Relaxed point defects in AgCdS3Ba3F3 (Pmmn)

Each is one defect in a periodic cell, named by the atoms that it adds and removes. Nearby atoms may have rearranged, and its site needn't be the most stable one. Unless it was free, the lattice is the bulk crystal's, which may come from another functional.

O in place of one F atom (Ag10Ba30Cd10F29OS30, charge -1), loosely relaxed in r2SCAN:
110
Lattice="-4.1957 8.3913 0 -8.3914 -4.1957 0 0 4.1957 28.1476" pbc="T T T"
Ag -7.343 -1.049 0.017
Ag -3.157 -1.046 0.011
Ag -5.238 1.041 -0.002
Ag -3.139 3.147 0.01
S -7.347 -3.17 1.608
S -7.337 1.074 1.607
S -3.147 1.051 1.624
S -7.337 5.236 1.623
S -3.151 5.256 1.623
Ba -9.439 3.148 3.124
Ba -5.198 3.156 3.148
Ba -5.292 7.338 3.148
Ba -5.327 -1.052 3.251
Ba -9.354 -1.044 3.252
F -1.132 0.99 4.73
F -9.503 1.127 4.732
F -5.158 1.112 4.729
F -7.314 3.136 4.707
F -11.566 3.158 4.706
F -9.373 5.169 4.731
F -5.243 5.247 4.733
O -7.34 -1.048 4.757
F -3.134 3.177 4.807
F -7.353 7.316 4.81
Ba -7.336 0.97 6.237
Ba -11.542 5.324 6.236
Ba -7.337 5.202 6.345
Ba -3.148 5.29 6.345
Ba -3.145 1.051 6.373
S -5.221 -1.058 7.938
S -9.438 3.147 7.915
S -5.234 3.147 7.924
S -1.068 3.158 7.937
S -5.251 7.342 7.924
Cd -7.341 -1.051 9.401
Cd -7.345 3.107 9.401
Cd -3.15 3.165 9.433
Cd -7.333 7.324 9.433
Cd -3.14 7.385 9.401
S -7.336 1.039 10.978
S -3.147 1.049 10.976
S -7.338 5.224 10.974
S -11.54 5.255 10.981
S -3.147 5.265 10.974
Ba -9.438 3.148 12.463
Ba -5.244 3.146 12.468
Ba -1.049 3.148 12.465
Ba -9.437 7.34 12.465
Ba -5.243 7.342 12.467
F -7.343 -1.049 14.063
F -5.244 1.045 14.096
F -9.439 1.051 14.095
F -7.34 3.146 14.066
F -3.146 3.146 14.065
F -9.44 5.245 14.095
F -5.245 5.244 14.097
F -7.341 7.342 14.065
F -3.145 7.342 14.065
F -5.241 9.442 14.096
Ba -7.342 1.048 15.653
Ba -3.146 1.048 15.651
Ba -11.537 5.245 15.653
Ba -7.342 5.245 15.653
Ba -3.146 5.245 15.651
S -9.441 3.146 17.21
S -5.244 3.148 17.21
S -1.049 3.147 17.209
S -9.44 7.342 17.209
S -5.244 7.344 17.21
Cd -9.442 1.049 18.734
Cd -5.246 1.049 18.733
Cd -9.439 5.245 18.732
Cd -5.244 5.246 18.732
Cd -5.244 9.441 18.733
S -7.343 1.049 20.254
S -11.537 5.245 20.254
S -7.342 5.247 20.254
S -3.148 5.246 20.255
S -7.343 9.439 20.254
Ba -9.44 3.148 21.815
Ba -5.246 3.149 21.814
Ba -1.049 3.147 21.815
Ba -9.441 7.344 21.816
Ba -5.246 7.343 21.816
F -5.247 1.053 23.372
F -7.344 3.146 23.4
F -3.147 3.148 23.398
F -9.437 5.245 23.373
F -5.246 5.246 23.374
F -1.051 5.246 23.372
F -11.538 7.342 23.4
F -7.345 7.343 23.4
F -3.146 7.345 23.398
F -5.246 9.44 23.373
Ba -7.345 1.049 25.006
Ba -7.342 5.245 25.007
Ba -3.148 5.247 25.005
Ba -7.344 9.442 25.003
Ba -3.146 9.441 25.003
S -5.248 3.145 26.448
S -9.438 3.15 26.447
S -9.441 7.343 26.444
S -5.237 7.345 26.442
S -5.253 11.539 26.443
Ag -9.442 5.237 28.142
Ag -1.057 5.252 28.144
Ag -11.545 7.338 28.131
Ag -7.337 7.348 28.129
Ag -9.439 9.447 28.144
Ag -5.246 9.441 28.131

O in place of one F atom (Ag10Ba30Cd10F29OS30, charge +1), loosely relaxed in r2SCAN:
110
Lattice="-4.1957 8.3913 0 -8.3914 -4.1957 0 0 4.1957 28.1476" pbc="T T T"
Ag -7.343 -1.049 0.003
Ag -3.147 -1.048 0.002
Ag -9.439 1.048 -0.001
Ag -1.046 1.047 0
Ag -11.54 3.146 0.005
Ag -7.342 3.149 0.002
Ag -3.147 3.147 0.005
Ag -9.438 5.243 -0.002
Ag -5.243 5.243 0.001
S -7.335 -3.143 1.658
S -7.337 1.051 1.655
S -3.14 1.052 1.656
S -7.336 5.248 1.658
S -3.14 5.247 1.659
Ba -9.426 -1.045 3.119
Ba -5.231 -1.038 3.112
Ba -9.423 3.152 3.111
Ba -5.234 3.151 3.114
Ba -5.234 7.351 3.118
F -7.322 -1.036 4.743
F -9.414 1.056 4.709
F -5.225 1.056 4.716
F -1.033 1.057 4.717
F -11.517 3.161 4.733
F -7.328 3.152 4.741
F -3.135 3.154 4.737
F -9.42 5.255 4.708
F -5.23 5.253 4.707
F -7.331 7.351 4.745
Ba -7.319 1.06 6.297
Ba -3.132 1.062 6.294
Ba -7.326 5.25 6.284
Ba -11.511 5.257 6.285
Ba -3.122 5.256 6.276
S -5.189 7.346 7.839
S -5.203 -1.03 7.949
S -9.414 3.157 7.888
S -5.218 3.168 7.888
S -1.037 3.161 7.853
Cd -7.373 -1.069 9.357
Cd -7.312 3.192 9.375
Cd -3.117 3.201 9.375
Cd -7.216 7.331 9.354
Cd -3.128 7.351 9.38
S -7.366 1.069 10.908
S -3.028 1.094 10.891
S -11.487 5.24 10.934
S -7.32 5.266 10.963
S -3.122 5.256 10.968
Ba -9.326 7.545 12.13
Ba -9.44 3.08 12.406
Ba -1 3.044 12.475
Ba -5.251 3.216 12.477
Ba -5.196 7.339 12.529
F -5.275 1.077 14.003
F -3.13 3.129 14.033
F -7.419 7.275 13.995
O -7.033 -1.371 14.07
F -9.329 0.942 14.064
F -7.439 3.255 14.06
F -5.229 5.263 14.146
F -10.149 5.969 14.069
F -3.036 7.378 14.113
F -5.24 9.387 14.173
Ba -3.209 1.012 15.63
Ba -7.296 1.044 15.679
Ba -3.095 5.208 15.662
Ba -7.338 5.269 15.734
Ba -11.693 5.098 16.013
S -9.414 3.134 17.191
S -5.245 3.119 17.173
S -1.097 3.122 17.212
S -9.466 7.312 17.216
S -5.342 7.281 17.266
Cd -9.445 1.034 18.758
Cd -5.269 1.026 18.758
Cd -9.412 5.225 18.786
Cd -5.236 5.167 18.784
Cd -5.375 9.432 18.81
S -11.575 5.217 20.2
S -7.359 1.034 20.26
S -7.342 5.217 20.281
S -3.147 5.22 20.262
S -7.405 9.425 20.311
Ba -9.457 3.129 21.856
Ba -5.261 3.132 21.873
Ba -1.061 3.135 21.862
Ba -9.462 7.32 21.858
Ba -5.256 7.324 21.856
F -5.259 1.03 23.413
F -7.36 3.132 23.442
F -3.156 3.136 23.441
F -9.454 5.226 23.406
F -5.254 5.236 23.413
F -1.061 5.231 23.409
F -11.551 7.328 23.437
F -7.359 7.329 23.431
F -3.159 7.334 23.433
F -5.253 9.423 23.404
Ba -7.353 1.037 25.037
Ba -7.353 5.236 25.031
Ba -3.155 5.237 25.034
Ba -7.35 9.427 25.03
Ba -3.156 9.429 25.035
S -9.445 3.142 26.493
S -5.248 3.141 26.49
S -9.444 7.337 26.493
S -5.248 7.338 26.493
S -5.249 11.532 26.492
Ag -5.244 5.241 28.145
